Relaxed surfaces of Gd3CuO6 (P-1)

Miller indices refer to the conventional cell with roughly a = 3.7 Å, b = 5.5 Å, c = 6.9 Å, alpha = 91.2°, beta = 102.3°, gamma = 91.4°. A slab's termination, or an adsorbate's site, needn't be the most stable one. Unless it was free, the lattice is the bulk crystal's, which may come from another functional.

A (1-10) slab with N added as an adsorbate (6 Cu, 18 Gd, 1 N and 36 O atoms, net moment 1 μB), relaxed in RPBE with the first 36 atoms held:
61
Lattice="8.9607 0 0 -0.6497 10.248 0 0 0 23.4596" pbc="T T F"
O 4.134 1.233 6.474
O 8.289 6.357 6.474
O 4.665 4.961 6.634
O -0.14 10.085 6.634
O 0.155 3.951 7.079
O 4.31 9.075 7.079
Gd 6.845 4.804 7.228
Gd 2.04 9.928 7.228
Cu 5.633 0.609 7.387
Cu 0.828 5.733 7.387
Gd 3.538 3.206 7.462
Gd 7.694 8.33 7.462
Gd 8.716 1.766 7.646
Gd 3.911 6.89 7.646
O 6.178 2.445 7.769
O 1.373 7.569 7.769
O 1.903 1.577 8.241
O 6.059 6.701 8.241
O 7.175 0.024 8.335
O 2.37 5.148 8.335
O 7.41 4.527 9.566
O 2.605 9.651 9.567
O 3.846 3.059 9.663
O 8.002 8.183 9.664
O 8.419 2.122 10.014
O 3.614 7.246 10.014
Gd 6 2.844 10.293
Gd 1.195 7.968 10.293
Gd 2.392 1.362 10.48
Cu -0.01 3.924 10.48
Gd 6.548 6.486 10.48
Cu 4.145 9.048 10.48
Gd 2.94 5.003 10.667
Gd 7.095 10.127 10.667
O 5.326 0.601 10.945
O 0.52 5.725 10.945
O 5.089 4.861 11.347
O 0.284 9.927 11.279
O 1.543 3.34 11.505
O 5.794 8.334 11.528
O 1.89 7.933 12.634
O 2.858 1.103 12.737
O 6.427 2.666 12.659
O 7.284 5.644 13.067
O 7.553 0.119 13.194
Gd 5.029 0.919 13.269
O 2.774 5.423 13.303
Gd 0.573 6.229 13.252
Gd 0.525 9.84 13.469
Cu 7.983 2.033 13.602
Gd 5.173 4.553 13.589
Cu 3.392 7.299 13.631
Gd 2.094 2.933 13.756
Gd 6.267 8.228 13.776
O 4.07 9.029 14.005
O 8.516 4.062 14.186
O -0.481 7.964 14.157
N 7.528 4.92 14.321
O 4.163 2.783 14.43
O 0.623 1.533 14.509
O 4.866 6.619 14.5

A (1-10) slab with N added as an adsorbate (6 Cu, 18 Gd, 1 N and 36 O atoms, net moment 0.1 μB), relaxed in RPBE with the first 36 atoms held:
61
Lattice="8.9607 0 0 -0.6497 10.248 0 0 0 23.4596" pbc="T T F"
O 4.134 1.233 6.474
O 8.289 6.357 6.474
O 4.665 4.961 6.634
O -0.14 10.085 6.634
O 0.155 3.951 7.079
O 4.31 9.075 7.079
Gd 6.845 4.804 7.228
Gd 2.04 9.928 7.228
Cu 5.633 0.609 7.387
Cu 0.828 5.733 7.387
Gd 3.538 3.206 7.462
Gd 7.694 8.33 7.462
Gd 8.716 1.766 7.646
Gd 3.911 6.89 7.646
O 6.178 2.445 7.769
O 1.373 7.569 7.769
O 1.903 1.577 8.241
O 6.059 6.701 8.241
O 7.175 0.024 8.335
O 2.37 5.148 8.335
O 7.41 4.527 9.566
O 2.605 9.651 9.567
O 3.846 3.059 9.663
O 8.002 8.183 9.664
O 8.419 2.122 10.014
O 3.614 7.246 10.014
Gd 6 2.844 10.293
Gd 1.195 7.968 10.293
Gd 2.392 1.362 10.48
Cu -0.01 3.924 10.48
Gd 6.548 6.486 10.48
Cu 4.145 9.048 10.48
Gd 2.94 5.003 10.667
Gd 7.095 10.127 10.667
O 5.326 0.601 10.945
O 0.52 5.725 10.945
O 5.106 4.837 11.244
O 1.516 3.32 11.456
O 0.279 9.867 11.455
O 5.782 8.506 11.582
O 1.84 7.617 12.499
O 6.426 2.641 12.591
O 2.841 1.195 12.781
O 7.044 6.162 12.798
O 2.947 5.252 13.151
Gd 0.261 6.056 13.283
Gd 4.981 1.019 13.376
Gd 5.246 4.697 13.48
Gd 1.184 9.48 13.526
Cu 3.338 7.204 13.596
Cu 7.866 3.143 13.66
Gd 2.14 3.124 13.77
Gd 6.387 8.048 13.808
O 3.554 9.108 13.962
O 7.315 0.275 14.251
O -0.386 7.995 14.262
O 4.244 2.882 14.428
O 0.267 4.14 14.426
O 0.389 0.962 14.641
O 4.86 6.68 14.572
N 8.098 1.231 14.709

A (1-10) slab (6 Cu, 18 Gd and 36 O atoms), relaxed in RPBE with the first 36 atoms held:
60
Lattice="8.9607 0 0 -0.6497 10.248 0 0 0 23.4596" pbc="T T F"
O 4.134 1.233 6.474
O 8.289 6.357 6.474
O 4.665 4.961 6.634
O -0.14 10.085 6.634
O 0.155 3.951 7.079
O 4.31 9.075 7.079
Gd 6.845 4.804 7.228
Gd 2.04 9.928 7.228
Cu 5.633 0.609 7.387
Cu 0.828 5.733 7.387
Gd 3.538 3.206 7.462
Gd 7.694 8.33 7.462
Gd 8.716 1.766 7.646
Gd 3.911 6.89 7.646
O 6.178 2.445 7.769
O 1.373 7.569 7.769
O 1.903 1.577 8.241
O 6.059 6.701 8.241
O 7.175 0.024 8.335
O 2.37 5.148 8.335
O 7.41 4.527 9.566
O 2.605 9.651 9.567
O 3.846 3.059 9.663
O 8.002 8.183 9.664
O 8.419 2.122 10.014
O 3.614 7.246 10.014
Gd 6 2.844 10.293
Gd 1.195 7.968 10.293
Gd 2.392 1.362 10.48
Cu -0.01 3.924 10.48
Gd 6.548 6.486 10.48
Cu 4.145 9.048 10.48
Gd 2.94 5.003 10.667
Gd 7.095 10.127 10.667
O 5.326 0.601 10.945
O 0.52 5.725 10.945
O 5.094 4.787 11.298
O 0.288 9.914 11.291
O 1.53 3.32 11.392
O 5.685 8.444 11.391
O 6.57 2.697 12.62
O 1.762 7.829 12.623
O 2.878 1.147 12.719
O 7.037 6.272 12.717
O 7.575 0.277 13.186
O 2.75 5.407 13.189
Gd 5.025 0.958 13.309
Gd 0.226 6.086 13.312
Gd 5.413 4.639 13.496
Gd 0.587 9.77 13.495
Cu 8.113 2.117 13.568
Cu 3.304 7.241 13.567
Gd 2.096 3.049 13.728
Gd 6.248 8.167 13.729
O -0.182 3.9 13.873
O 3.981 9.022 13.874
O 4.275 2.89 14.317
O 8.427 8.012 14.323
O 0.65 1.498 14.485
O 4.804 6.613 14.477

A (1-10) slab with C added as an adsorbate (1 C, 6 Cu, 18 Gd and 36 O atoms), relaxed in RPBE with the first 36 atoms held:
61
Lattice="8.9607 0 0 -0.6497 10.248 0 0 0 23.4596" pbc="T T F"
O 4.134 1.233 6.474
O 8.289 6.357 6.474
O 4.665 4.961 6.634
O -0.14 10.085 6.634
O 0.155 3.951 7.079
O 4.31 9.075 7.079
Gd 6.845 4.804 7.228
Gd 2.04 9.928 7.228
Cu 5.633 0.609 7.387
Cu 0.828 5.733 7.387
Gd 3.538 3.206 7.462
Gd 7.694 8.33 7.462
Gd 8.716 1.766 7.646
Gd 3.911 6.89 7.646
O 6.178 2.445 7.769
O 1.373 7.569 7.769
O 1.903 1.577 8.241
O 6.059 6.701 8.241
O 7.175 0.024 8.335
O 2.37 5.148 8.335
O 7.41 4.527 9.566
O 2.605 9.651 9.567
O 3.846 3.059 9.663
O 8.002 8.183 9.664
O 8.419 2.122 10.014
O 3.614 7.246 10.014
Gd 6 2.844 10.293
Gd 1.195 7.968 10.293
Gd 2.392 1.362 10.48
Cu -0.01 3.924 10.48
Gd 6.548 6.486 10.48
Cu 4.145 9.048 10.48
Gd 2.94 5.003 10.667
Gd 7.095 10.127 10.667
O 5.326 0.601 10.945
O 0.52 5.725 10.945
O 5.127 4.859 11.287
O 1.528 3.306 11.48
O 0.321 9.891 11.472
O 5.743 8.5 11.552
O 6.485 2.638 12.58
O 1.582 7.607 12.693
O 2.958 1.222 12.756
O 7.06 6.353 12.936
O 2.875 5.167 13.116
Gd 0.237 5.863 13.148
Gd 5.1 1.092 13.433
Gd 5.264 4.699 13.518
Gd 1.377 9.628 13.498
Cu 7.9 3.191 13.601
Cu 3.182 7.107 13.684
Gd 2.164 3.106 13.775
Gd 5.923 8.126 13.814
O 3.662 9.136 13.917
O 7.176 0.189 14.549
O 4.287 2.899 14.463
O 0.288 4.087 14.462
O 8.166 8.909 14.574
C 7.804 10.186 14.63
O 0.408 0.837 14.682
O 4.741 6.568 14.66

A (1-10) slab (8 Cu, 24 Gd and 48 O atoms), relaxed in r2SCAN+U:
80
Lattice="8.7254 0 0 -0.4633 10.0992 0 0 0 26.4794" pbc="T T F"
O 8.176 6.134 7.748
O 4.031 1.32 7.902
O 0.008 9.926 7.885
O 4.519 4.866 8.01
O 0.582 3.825 8.407
O 4.403 8.979 8.351
Gd 6.681 4.666 8.507
Gd 2.169 9.784 8.493
Cu 5.516 0.62 8.705
Gd 3.081 3.252 8.728
Cu 0.917 5.648 8.709
Gd 7.647 8.152 8.723
Gd 8.485 1.672 8.945
O 6.201 2.369 9.028
Gd 3.927 6.821 8.971
O 1.354 7.481 9.02
O 6.037 6.575 9.478
O 1.839 1.438 9.606
O 6.529 10.072 9.652
O 2.362 5.237 9.774
O 7.326 4.419 10.75
O 2.74 9.367 10.737
O 3.729 3.006 10.845
O 7.902 7.994 10.935
O 8.23 2.034 11.297
O 3.813 7.08 11.317
Gd 5.888 2.737 11.431
Gd 1.299 7.73 11.471
Cu 0.055 3.789 11.722
Gd 6.42 6.361 11.735
Cu 4.217 8.873 11.706
Gd 2.49 1.238 11.76
Gd 7.169 9.937 11.936
Gd 2.962 4.85 11.969
O 5.07 0.571 12.107
O 0.566 5.53 12.187
O 5.114 4.612 12.467
O 0.582 9.653 12.503
O 1.51 3.183 12.694
O 5.654 8.359 12.725
O 6.471 2.537 13.786
O 1.864 7.46 13.754
O 2.867 1.108 14.013
O 6.936 6.166 13.977
O 7.414 0.19 14.293
O 2.911 5.149 14.372
Gd 5.019 0.869 14.511
Gd 0.349 5.882 14.543
Gd 5.491 4.482 14.719
Gd 1.098 9.458 14.744
Cu 7.926 1.931 14.758
Cu 3.3 6.946 14.774
Gd 2.092 2.983 15.048
Gd 6.218 8.089 15.008
O 8.476 3.685 15.182
O 3.704 8.739 15.162
O 8.341 7.824 15.544
O 4.252 2.714 15.634
O 0.655 1.3 15.73
O 4.777 6.452 15.742
O 5.619 0.483 16.705
O 0.988 5.747 16.828
O 6.142 4.282 16.873
O 1.481 9.244 17.001
O 1.779 3.351 17.451
Gd 8.221 4.047 17.534
O 6.164 8.338 17.46
Gd 3.59 8.998 17.509
Cu 7.064 0.072 17.771
Gd 4.9 2.468 17.751
Cu 2.464 5.1 17.774
Gd -0.13 7.667 17.757
Gd 1.3 1.053 17.972
Gd 5.349 6.035 17.987
O 7.399 1.895 18.073
O 3.114 6.84 18.128
O 3.462 0.853 18.47
O 3.95 4.4 18.578
O 7.509 5.893 18.595
O 8.067 9.685 18.731

A (012) slab (8 Cu, 24 Gd and 48 O atoms), relaxed in r2SCAN+U:
80
Lattice="7.362 0 0 -2.4027 12.9725 0 0 0 26.0812" pbc="T T F"
O 3.459 11.51 7.715
O -0.208 11.589 7.759
O 1.605 8.116 7.858
O 5.279 8.173 7.897
Gd -0.143 9.441 8.54
Gd -2.107 12.538 8.462
Gd 1.653 12.546 8.507
Gd 3.393 9.403 8.551
O 5.96 1.269 8.84
O 2.292 1.352 8.787
Cu 2.754 3.067 8.93
Cu 6.406 3.067 8.923
O -0.224 4.825 8.892
O 3.446 4.76 8.886
Gd 1.619 6.315 9.08
Gd 5.335 6.284 9.147
O 5.291 10.304 9.545
O 1.637 10.407 9.575
O -0.252 7.518 9.982
O 3.447 7.48 9.983
O 2.007 3.254 10.549
O 5.655 3.329 10.644
O -2.115 12.79 10.658
O 1.554 12.867 10.693
Gd 5.788 1.1 11.334
Gd 2.113 1.044 11.398
O 1.993 5.905 11.405
O 5.67 5.929 11.414
Gd 0.139 4.378 11.495
Gd 3.835 4.34 11.562
Cu -0.976 7.64 11.686
Cu 2.718 7.615 11.675
Gd 5.263 10.818 11.793
Gd 1.584 10.855 11.79
O -0.261 9.337 11.916
O 3.425 9.32 11.915
O 0.272 2.189 12.342
O 3.906 2.174 12.405
O -0.311 12.073 12.708
O 3.382 12.076 12.695
O 1.988 7.729 13.373
O 5.657 7.726 13.386
O 3.808 4.641 13.739
O 0.174 4.655 13.676
O -1.748 10.482 14.166
O 1.938 10.465 14.165
Gd 0.093 8.947 14.291
Gd 3.776 8.984 14.289
Cu -1.041 12.187 14.406
Cu 2.653 12.162 14.395
Gd 0.245 2.489 14.52
Gd 3.941 2.452 14.586
O 2.087 0.925 14.677
O 5.771 0.9 14.667
Gd 5.654 5.73 14.747
Gd 1.966 5.786 14.683
O 5.787 3.501 15.437
O 0.123 6.935 15.388
O 3.793 7.012 15.423
O 2.073 3.576 15.532
O -1.77 12.322 16.098
O 1.93 12.284 16.099
O 0.04 9.395 16.506
O 3.748 9.498 16.536
Gd 6.106 0.545 16.934
Gd 2.46 0.514 17.001
O 4.304 2.005 17.189
O 0.634 2.07 17.196
Cu 1.326 3.763 17.151
Cu 5.035 3.762 17.158
O 5.482 5.561 17.241
O 1.787 5.477 17.294
Gd -1.716 10.399 17.531
Gd 1.82 10.361 17.541
Gd 0.024 7.256 17.574
Gd 3.784 7.264 17.619
O 3.76 11.628 18.184
O 0.072 11.686 18.223
O 1.885 8.213 18.322
O 5.58 8.292 18.366

A (01-2) slab (8 Cu, 24 Gd and 48 O atoms), relaxed in r2SCAN+U with the first 36 atoms held:
80
Lattice="7.362 0 0 -1.9881 12.5955 0 0 0 26.7827" pbc="T T F"
O -0.254 9.203 11.298
O 3.427 9.203 11.298
O 3.66 0.079 11.426
O 7.341 0.079 11.426
Cu 0.743 1.667 11.949
Cu 4.424 1.667 11.949
Gd -0.306 4.61 11.905
Gd 3.375 4.61 11.905
Gd 1.589 7.965 11.949
Gd 5.27 7.965 11.949
Gd -0.197 11.319 11.993
Gd 3.484 11.319 11.993
O 1.507 3.255 12.472
O 5.188 3.255 12.472
O -0.249 6.726 12.6
O 3.432 6.726 12.6
O 1.653 10.518 13.323
O 5.334 10.518 13.323
O 1.422 0.78 13.459
O 5.103 0.78 13.459
O -0.357 4.573 14.183
O 3.324 4.573 14.183
O 1.568 8.043 14.311
O 5.249 8.043 14.311
Gd 1.486 3.334 14.834
Gd 5.167 3.334 14.834
Cu -1.349 9.631 14.834
Cu 2.332 9.631 14.834
Gd 1.283 12.575 14.79
Gd 4.964 12.575 14.79
Gd -0.3 6.688 14.878
Gd 3.381 6.688 14.878
O -0.585 11.22 15.356
O 3.096 11.22 15.356
O 3.328 2.095 15.484
O 7.009 2.095 15.484
O 1.636 10.346 8.125
O 5.317 10.345 8.125
O 1.838 1.244 8.334
O 5.519 1.244 8.335
O 0.155 4.576 8.501
O 3.835 4.576 8.5
Gd -0.221 9.427 8.965
Gd 3.46 9.426 8.965
Gd 1.672 12.51 8.983
Gd 5.353 12.51 8.983
Gd 1.923 3.191 9.101
Gd 5.604 3.191 9.101
Cu 0.898 6.083 9.146
Cu 4.579 6.083 9.146
O 1.496 7.742 9.39
O 5.177 7.742 9.39
O -0.166 11.449 9.813
O 3.515 11.449 9.814
O 0.076 2.589 10.458
O 3.757 2.589 10.458
O 1.568 5.369 10.661
O 5.249 5.369 10.661
O 1.507 5.929 16.122
O 5.188 5.93 16.122
O -0.682 8.71 16.324
O 2.999 8.71 16.325
O 1.253 12.444 16.969
O 4.934 12.444 16.969
O 1.579 3.556 17.393
O 5.26 3.556 17.393
Cu 2.177 5.215 17.637
Cu 5.858 5.215 17.637
Gd 1.152 8.108 17.682
Gd 4.833 8.107 17.682
Gd 3.296 1.872 17.818
Gd 6.977 1.872 17.818
Gd -0.585 11.383 17.8
Gd 3.096 11.383 17.8
O -0.761 6.722 18.283
O 2.92 6.722 18.282
O 1.237 10.054 18.448
O 4.918 10.054 18.448
O 1.438 0.953 18.657
O 5.12 0.953 18.657

A (110) slab (8 Cu, 24 Gd and 48 O atoms), relaxed in r2SCAN+U:
80
Lattice="9.0477 0 0 -0.2781 9.9727 0 0 0 26.779" pbc="T T F"
O 6.762 3.096 8.044
O 2.1 8.083 8.044
O 1.547 4.124 8.277
O 5.932 9.11 8.277
O 0.767 0.288 8.645
O 5.152 5.274 8.645
Gd 8.412 4.462 8.66
Gd 3.749 9.449 8.66
Gd 7.449 0.94 8.927
Cu 5.172 3.44 8.935
Gd 2.786 5.927 8.927
Cu 0.509 8.426 8.935
O 5.002 1.583 9.113
O 0.339 6.57 9.113
Gd 1.903 2.193 9.371
Gd 6.288 7.18 9.371
O 8.856 2.694 9.772
O 4.193 7.68 9.772
O 3.741 3.544 10.196
O 8.126 8.53 10.196
O 3.096 0.326 10.648
O 7.481 5.312 10.648
O 7.083 1.091 11.121
O 2.42 6.078 11.121
Gd 4.905 1.653 11.44
Gd 0.242 6.639 11.44
O 1.7 2.202 11.689
O 6.085 7.188 11.689
Cu 1.71 0.372 11.904
Cu 6.095 5.358 11.904
Gd 8.461 2.781 12.008
Gd 3.798 7.767 12.008
O 6.18 3.543 12.184
O 1.517 8.529 12.184
Gd 2.812 4.183 12.277
Gd 7.197 9.169 12.277
O 0.604 4.7 12.529
O 4.988 9.686 12.529
O 0.25 0.496 13.102
O 4.634 5.482 13.102
O 4.062 2.287 13.677
O 8.447 7.274 13.677
O 8.093 3.07 14.25
O 3.43 8.056 14.25
Gd 5.885 3.587 14.502
Gd 1.222 8.573 14.502
O 2.516 4.227 14.595
O 6.901 9.213 14.595
Gd 4.898 0.002 14.771
Gd 0.235 4.989 14.771
Cu 2.602 2.411 14.875
Cu 6.986 7.398 14.875
O 2.612 0.581 15.09
O 6.996 5.568 15.09
Gd 8.454 1.131 15.339
Gd 3.792 6.117 15.339
O 6.276 1.692 15.658
O 1.613 6.678 15.658
O 1.215 2.458 16.131
O 5.6 7.444 16.131
O 4.955 4.226 16.583
O 0.292 9.212 16.583
O 4.503 0.089 17.007
O 8.888 5.076 17.007
Gd 2.408 0.59 17.408
Gd 6.793 5.576 17.408
O 8.358 1.2 17.666
O 3.695 6.186 17.666
Cu 3.524 4.33 17.844
Cu 7.909 9.316 17.844
Gd 5.91 1.843 17.852
Gd 1.247 6.829 17.852
O 3.545 2.495 18.134
Gd 0.284 3.307 18.119
O 7.929 7.482 18.134
Gd 4.669 8.294 18.119
O 7.149 3.646 18.502
O 2.486 8.632 18.502
O 1.934 4.673 18.735
O 6.319 9.66 18.735

A (120) slab (10 Cu, 30 Gd and 60 O atoms), relaxed in r2SCAN+U:
100
Lattice="9.2467 0 0 2.1383 13.4853 0 0 0 25.3896" pbc="T T F"
O 8.853 1.237 7.721
O 9.922 7.98 7.721
Gd 6.553 1.101 7.97
O 4.416 1.698 8.042
Gd 7.623 7.844 7.97
O 5.485 8.44 8.042
O 8.292 5.742 8.213
O 9.361 12.485 8.213
O 3.515 5.702 8.373
O 4.584 12.444 8.373
Cu 0.8 2.28 8.523
Cu 1.869 9.022 8.523
Gd 1.283 5.926 8.551
Gd 2.352 12.669 8.551
O 1.944 3.607 8.971
O 3.014 10.35 8.971
Gd 4.327 3.71 9.081
Gd 5.396 10.452 9.081
O 6.688 3.02 9.255
O 7.757 9.762 9.255
Gd 3.508 0.491 9.74
Gd 4.578 7.234 9.74
O 1.215 1.144 9.924
O 2.284 7.886 9.924
O 5.975 0.649 10.105
O 7.044 7.391 10.105
Gd 7.555 5.089 10.288
Gd 8.624 11.832 10.288
O 5.267 5.221 10.436
O 6.336 11.964 10.436
O 9.882 5.502 10.609
O 10.951 12.245 10.609
Cu 7.113 1.942 10.703
Cu 8.182 8.684 10.703
O 3.744 2.717 11.152
O 8.434 3.144 11.151
O 4.813 9.46 11.152
O 9.503 9.887 11.151
Gd 1.516 3.483 11.33
Gd 2.585 10.226 11.33
Gd 0.531 0.234 12.012
Gd 1.6 6.977 12.012
O 2.948 0.449 12.082
O 4.017 7.192 12.082
O 7.539 1.01 12.222
O 8.608 7.753 12.222
Cu 4.168 1.672 12.695
O 2.378 4.972 12.713
Gd 4.703 5.044 12.695
O 7.028 5.115 12.677
Cu 5.237 8.415 12.695
O 3.447 11.715 12.713
Gd 5.772 11.786 12.695
O 8.097 11.858 12.677
O 0.798 2.335 13.168
O 1.867 9.077 13.168
O 5.389 2.896 13.308
O 6.458 9.638 13.308
Gd 7.806 3.11 13.377
Gd 8.875 9.853 13.377
Gd 7.89 6.605 14.059
Gd 8.959 13.347 14.059
O 9.15 0.201 14.239
O 4.592 0.628 14.238
O 10.219 6.943 14.239
O 5.661 7.371 14.238
Cu 1.223 1.403 14.687
Cu 2.293 8.146 14.687
O 8.771 4.585 14.78
O 9.84 11.328 14.78
O 4.138 4.866 14.953
O 5.208 11.609 14.953
Gd 1.851 4.999 15.102
Gd 2.92 11.741 15.102
O 2.362 2.696 15.284
O 3.431 9.439 15.284
O 7.121 2.201 15.465
O 8.19 8.944 15.465
Gd 4.828 2.853 15.65
Gd 5.897 9.596 15.65
O 1.649 0.325 16.135
O 2.718 7.068 16.135
Gd 5.079 6.378 16.308
Gd 6.148 13.121 16.308
O 7.461 6.48 16.419
O 8.53 13.223 16.419
Gd 8.122 4.161 16.839
Gd 9.192 10.904 16.839
Cu 7.537 1.065 16.866
Cu 8.606 7.808 16.866
O 5.89 4.386 17.017
O 6.959 11.128 17.017
O 1.113 4.345 17.177
O 2.182 11.088 17.177
O 3.92 1.647 17.348
O 4.989 8.39 17.348
Gd 1.783 2.244 17.42
Gd 2.852 8.986 17.42
O 8.73 2.108 17.669
O 9.799 8.851 17.669

A (001) slab (8 Cu, 24 Gd and 48 O atoms), relaxed in r2SCAN+U with the first 32 atoms held:
80
Lattice="7.362 0 0 -0.2073 10.9117 0 0 0 28.6993" pbc="T T F"
O 3.22 4.281 11.936
O 6.901 4.281 11.936
O 3.116 9.737 11.936
O 6.797 9.737 11.936
Gd 3.277 2.853 13.644
Gd 6.958 2.853 13.644
Gd 3.173 8.309 13.644
Gd 6.854 8.309 13.644
O 1.464 1.403 13.879
O 5.145 1.403 13.879
O 1.361 6.859 13.879
O 5.042 6.859 13.879
O 1.445 4.236 14.35
O 5.126 4.236 14.35
O 1.342 9.692 14.35
O 5.023 9.692 14.35
Cu 2.228 0.331 15.163
Cu 5.909 0.331 15.163
Cu 2.125 5.787 15.163
Cu 5.806 5.787 15.163
O 2.908 1.882 15.976
O 6.589 1.882 15.976
O 2.804 7.338 15.976
O 6.485 7.338 15.976
O 2.889 4.715 16.446
O 6.57 4.715 16.446
O 2.785 10.171 16.446
O 6.466 10.171 16.446
Gd 1.076 3.265 16.682
Gd 4.757 3.265 16.682
Gd 0.972 8.721 16.682
Gd 4.653 8.721 16.682
O 3.146 4.563 7.928
O 6.723 10.019 7.928
Cu 0.842 0.224 8.644
Cu 5.747 0.246 8.634
Cu 1.962 5.702 8.634
Cu 4.419 5.68 8.644
O 5.112 1.769 9.266
O 1.327 7.225 9.265
O 1.42 1.725 9.463
O 4.998 7.181 9.463
O 5.152 4.429 9.794
O 1.324 4.509 9.815
O 1.367 9.885 9.794
O 4.902 9.965 9.815
Gd 3.259 3.023 9.951
Gd 6.934 3.039 10.045
Gd 3.149 8.495 10.045
Gd 6.836 8.479 9.951
O 3.347 1.618 11.725
O 6.967 1.619 11.733
O 3.183 7.075 11.733
O 6.924 7.074 11.725
Gd 1.486 0.245 11.782
Gd 5.063 5.701 11.782
Gd 5.15 0.186 11.921
Gd 1.366 5.642 11.921
O 1.085 1.767 18.334
O 4.858 1.766 18.338
O 1.074 7.222 18.338
O 4.662 7.223 18.334
Gd 2.975 0.5 18.361
Gd 6.552 5.956 18.361
Gd 6.66 0.355 18.72
O 0.939 4.437 18.667
O 4.797 4.44 18.657
Gd 2.875 5.811 18.72
O 1.013 9.896 18.657
O 4.517 9.893 18.667
Gd 4.705 2.892 20.239
Gd 0.92 8.348 20.239
Gd 1.187 2.899 20.253
Gd 4.764 8.354 20.253
O 2.957 1.607 20.408
O 6.534 7.062 20.408
O 6.66 1.925 20.586
O 2.876 7.381 20.586
O 2.867 4.392 20.705
O 6.445 9.848 20.706

A (11-1) slab (8 Cu, 24 Gd and 48 O atoms), relaxed in r2SCAN+U:
80
Lattice="7.0157 0 0 2.7121 13.0002 0 0 0 27.1115" pbc="T T F"
O 3.896 9.56 7.701
O 2.684 2.821 7.794
Cu 3.568 1.389 8.23
O 1.906 6.312 8.336
O 3.48 12.944 8.632
Gd 3.444 4.754 8.839
Gd 4.977 11.242 8.759
O 5.846 3.668 9.134
O 7.203 10.224 9.074
Gd 0.786 2.166 9.189
Gd 2.803 8.188 9.164
O 6.545 12.958 9.212
O 4.686 6.618 9.404
Gd 7.071 5.779 9.456
Gd 8.647 12.012 9.572
O 3.173 10.438 9.842
O 1.559 4.216 9.959
O 7.64 7.869 10.263
O 6.077 1.329 10.356
Cu 6.651 9.397 10.623
Cu 5.164 2.884 10.702
O 4.153 4.354 11.004
O 5.678 10.918 10.954
O 1.739 1.72 11.206
O 3.18 8.159 11.389
Gd 3.364 0.162 11.636
Gd 4.687 6.561 11.728
O 8.39 12.041 11.893
O 6.955 5.553 11.992
Gd 2.169 3.862 12.125
Gd 3.79 10.247 12.091
O 6.001 8.568 12.218
O 4.577 2.076 12.276
Gd 6.943 0.971 12.482
Gd 8.271 7.543 12.46
O 2.77 5.946 12.83
O 4.242 12.464 12.769
O 8.737 9.744 13.157
O 7.276 3.197 13.283
Cu 7.782 11.254 13.501
Cu 6.349 4.76 13.611
O 6.855 12.818 13.828
O 5.394 6.271 13.955
O 2.873 3.551 14.343
O 4.346 10.068 14.282
Gd 4.476 2.044 14.63
Gd 5.86 8.472 14.652
O 6.842 0.938 14.836
O 8.131 7.446 14.894
Gd 3.325 5.767 15.02
Gd 4.947 12.153 14.986
O 7.177 10.461 15.119
O 5.741 3.974 15.219
Gd 2.429 9.454 15.384
Gd 1.04 2.853 15.476
O 3.935 7.856 15.722
O 2.664 1.294 15.906
O 2.962 11.661 16.107
O 1.437 5.097 16.157
Cu 6.255 0.13 16.409
Cu 7.48 6.618 16.489
O 5.342 1.686 16.755
O 6.491 8.146 16.849
O 5.556 11.799 17.153
O 3.942 5.577 17.269
Gd 5.484 4.003 17.539
O 2.429 9.397 17.708
Gd 7.061 10.236 17.656
Gd 3.617 0.848 17.922
O 7.586 3.057 17.9
Gd 4.313 7.827 17.947
O 6.928 5.791 18.037
O 8.285 12.347 17.978
Gd 3.672 11.26 18.273
Gd 2.139 4.773 18.352
O 3.636 3.071 18.48
O 5.21 9.703 18.775
Cu 0.835 1.625 18.882
O 1.719 0.194 19.317
O 3.22 6.454 19.41

A (-111) slab (8 Cu, 24 Gd and 48 O atoms), relaxed in r2SCAN+U:
80
Lattice="7.0157 0 0 1.8954 12.9098 0 0 0 27.2768" pbc="T T F"
O 4.997 3.742 7.901
O 3.377 6.895 7.875
Cu 4.051 5.253 8.031
O 6.657 0.283 8.43
O 7.18 6.634 8.509
Gd 4.821 1.548 8.665
Gd 5.402 7.901 8.694
O 1.785 3.251 9.131
O 2.769 9.684 9.157
Gd 6.86 4.542 9.31
Gd 7.985 11.213 9.411
O 5.976 12.492 9.379
O 4.853 5.808 9.512
Gd 1.855 7.618 9.541
O 7.017 9.11 9.651
Gd 1.077 1.206 9.826
O 6.249 2.378 10.041
O 3.418 1.933 10.628
Cu 2.719 3.666 10.657
O 2.045 5.43 10.655
O 4.383 8.322 10.686
Cu 3.671 10.075 10.679
O 2.989 11.845 10.703
O 6.278 4.763 11.474
O 7.295 11.233 11.51
Gd 5.425 12.555 11.559
Gd 4.354 6.129 11.693
O 1.553 7.923 11.985
Gd 6.543 9.138 12.048
O 0.627 1.459 12.151
Gd 5.537 2.678 12.169
O 3.618 4.018 12.241
O 4.635 10.477 12.186
Gd 0.851 5.774 12.683
Gd 8.802 12.244 12.804
O 5.987 7.048 12.871
O 5.003 0.582 12.951
O 3.041 6.448 13.563
Cu 2.496 8.247 13.588
O 4.024 12.894 13.588
Cu 1.603 1.763 13.689
O 1.058 3.562 13.714
O 1.97 10.026 13.689
O 6.112 9.428 14.326
O 5.128 2.962 14.405
Gd 4.209 10.676 14.473
Gd 3.248 4.237 14.594
O 7.497 5.992 15.035
Gd 5.578 7.332 15.108
O 3.472 8.551 15.126
O 8.375 12.443 15.09
Gd 4.572 0.872 15.229
O 2.547 2.087 15.292
Gd 6.761 3.881 15.583
Gd 7.585 10.365 15.718
O 4.837 5.247 15.803
O 5.716 11.687 15.767
O 6.732 1.688 16.591
O 2.055 4.58 16.622
Cu 1.38 6.345 16.62
O 7.697 8.077 16.649
O 3.006 11.075 16.573
Cu 2.324 12.845 16.598
O 4.866 7.632 17.236
Gd 3.022 8.804 17.45
O 4.098 0.9 17.625
Gd 2.245 2.392 17.736
O 6.262 4.202 17.765
O 7.035 10.428 17.898
Gd 5.025 11.707 17.866
Gd 4.255 5.468 17.967
O 1.331 0.326 18.12
O 2.314 6.759 18.146
Gd 5.713 2.109 18.583
Gd 6.294 8.463 18.612
O 3.935 3.376 18.768
O 4.458 9.728 18.847
Cu 7.064 4.757 19.246
O 0.722 3.115 19.402
O 6.118 6.268 19.376
